Relaxed structures: Fm-3m RbF(100) on Amm2 BaTiO3(010)

3 cells of RbF(100) on 2 of BaTiO3(010), with [011] along [100]; the film is strained by +0.5% and −4.1% in the plane and +1.0% along its normal. The learned potential PET-MAD placed the film on the substrate, for up to three pairs of terminations. DFT then relaxed up to 6 Å on each side of the interface, with the rest of the substrate held and the rest of the film rigid, and the same atoms of each slab alone.

The interface (14 Ba, 21 F, 42 O, 21 Rb and 14 Ti atoms), relaxed in r2SCAN+rVV10:
112
Lattice="3.9716 0 0 0 11.3665 0 0 0 51.84" pbc="T T F"
O 1.984 1.417 6.576
O 1.984 7.101 6.576
Ba 0.003 0.006 7.635
Ba 0.003 5.689 7.635
O 3.967 3.015 7.733
O 3.967 8.698 7.733
Ti 1.995 2.628 7.818
Ti 1.995 8.311 7.818
O 1.982 4.432 9.119
O 1.982 10.115 9.119
O 1.986 1.513 9.238
O 1.986 7.196 9.238
O 3.968 0.065 10.568
Ba 0.003 2.854 10.618
Ti 1.992 5.599 10.565
O 3.968 5.748 10.568
Ba 0.003 8.537 10.618
Ti 1.992 11.283 10.565
O 1.986 1.513 12.028
O 1.986 4.354 11.982
O 1.986 7.196 12.028
O 1.986 10.038 11.982
Ba 0 0.007 13.422
Ti 1.986 2.783 13.422
O 0 2.919 13.422
Ba 0 5.691 13.422
Ti 1.986 8.466 13.422
O 0 8.603 13.422
O 1.986 1.513 14.816
O 1.986 7.196 14.816
O 1.986 4.354 14.863
O 1.986 10.038 14.863
O 0 0.078 16.256
Ba 0 2.849 16.256
Ti 1.986 5.625 16.256
O 0 5.761 16.256
Ba 0 8.532 16.256
Ti 1.986 11.308 16.256
O 1.986 1.513 17.697
O 1.986 4.354 17.65
O 1.986 7.196 17.697
O 1.986 10.038 17.65
Ba 0 0.007 19.091
Ti 1.986 2.783 19.091
O 0 2.919 19.091
Ba 0 5.691 19.091
Ti 1.986 8.466 19.091
O 0 8.603 19.091
O 1.98 1.516 20.476
O 1.991 4.345 20.533
O 1.991 7.207 20.467
O 1.98 10.036 20.573
Ba 3.966 2.844 21.926
Ti 1.947 5.59 21.925
O 0.024 5.759 21.934
Ba 0.005 8.553 21.879
O 3.949 0.072 21.957
Ti 2.017 11.319 21.968
O 1.979 1.515 23.316
O 1.993 4.411 23.344
O 1.997 7.175 23.283
O 1.976 10.113 23.418
Ti 1.998 8.359 24.627
O 0.006 2.944 24.744
O 3.963 8.719 24.73
Ti 1.973 2.706 24.759
Ba 3.969 5.671 24.843
Ba 3.967 0.03 24.867
O 1.984 1.452 26.008
O 1.973 7.273 26.011
F 1.993 4.225 26.249
Rb 0.009 2.357 27.69
F 3.912 11.1 27.875
Rb 1.916 9.323 28.075
Rb 1.915 5.867 28.375
F 3.903 7.454 28.765
F 1.828 2.401 30.402
Rb 3.817 0.298 30.626
Rb 3.815 4.092 31.21
F 1.833 9.881 31.16
F 1.833 5.905 31.25
Rb 3.816 7.959 31.273
F 3.816 0.338 33.978
Rb 1.83 2.233 33.978
F 3.816 4.127 33.978
Rb 1.83 6.021 33.978
F 3.816 7.916 33.978
Rb 1.83 9.81 33.978
Rb 3.816 0.338 36.8
F 1.83 2.233 36.8
Rb 3.816 4.127 36.8
F 1.83 6.021 36.8
Rb 3.816 7.916 36.8
F 1.83 9.81 36.8
F 3.816 0.338 39.621
Rb 1.83 2.233 39.621
F 3.816 4.127 39.621
Rb 1.83 6.021 39.621
F 3.816 7.916 39.621
Rb 1.83 9.81 39.621
Rb 3.824 0.347 42.438
Rb 3.824 4.136 42.438
Rb 3.824 7.924 42.438
F 1.834 2.241 42.472
F 1.834 6.03 42.472
F 1.834 9.819 42.472
F 3.815 0.339 45.21
F 3.815 4.128 45.21
F 3.815 7.917 45.21
Rb 1.83 2.234 45.271
Rb 1.83 6.023 45.271
Rb 1.83 9.812 45.271

The strained slab of Fm-3m RbF(100) alone (21 F and 21 Rb atoms), relaxed in r2SCAN+rVV10:
42
Lattice="3.9716 0 0 0 11.3665 0 0 0 30.24" pbc="T T F"
Rb 1.816 2.207 6.648
Rb 1.816 5.995 6.648
Rb 1.816 9.784 6.648
F 3.802 0.312 6.71
F 3.802 4.101 6.71
F 3.802 7.89 6.71
Rb 3.802 0.311 9.484
F 1.816 2.207 9.453
Rb 3.802 4.1 9.484
F 1.816 5.996 9.453
Rb 3.802 7.889 9.484
F 1.816 9.785 9.453
F 3.803 0.31 12.299
Rb 1.817 2.205 12.299
F 3.803 4.099 12.299
Rb 1.817 5.994 12.299
F 3.803 7.888 12.299
Rb 1.817 9.782 12.299
Rb 3.803 0.31 15.121
F 1.817 2.205 15.121
Rb 3.803 4.099 15.121
F 1.817 5.994 15.121
Rb 3.803 7.888 15.121
F 1.817 9.782 15.121
F 3.803 0.31 17.942
Rb 1.817 2.205 17.942
F 3.803 4.099 17.942
Rb 1.817 5.994 17.942
F 3.803 7.888 17.942
Rb 1.817 9.782 17.942
Rb 3.811 0.319 20.759
F 1.821 2.213 20.793
Rb 3.811 4.108 20.759
F 1.821 6.002 20.793
Rb 3.811 7.896 20.759
F 1.821 9.791 20.793
F 3.802 0.311 23.53
F 3.802 4.1 23.53
F 3.802 7.889 23.53
Rb 1.817 2.206 23.592
Rb 1.817 5.995 23.592
Rb 1.817 9.784 23.592
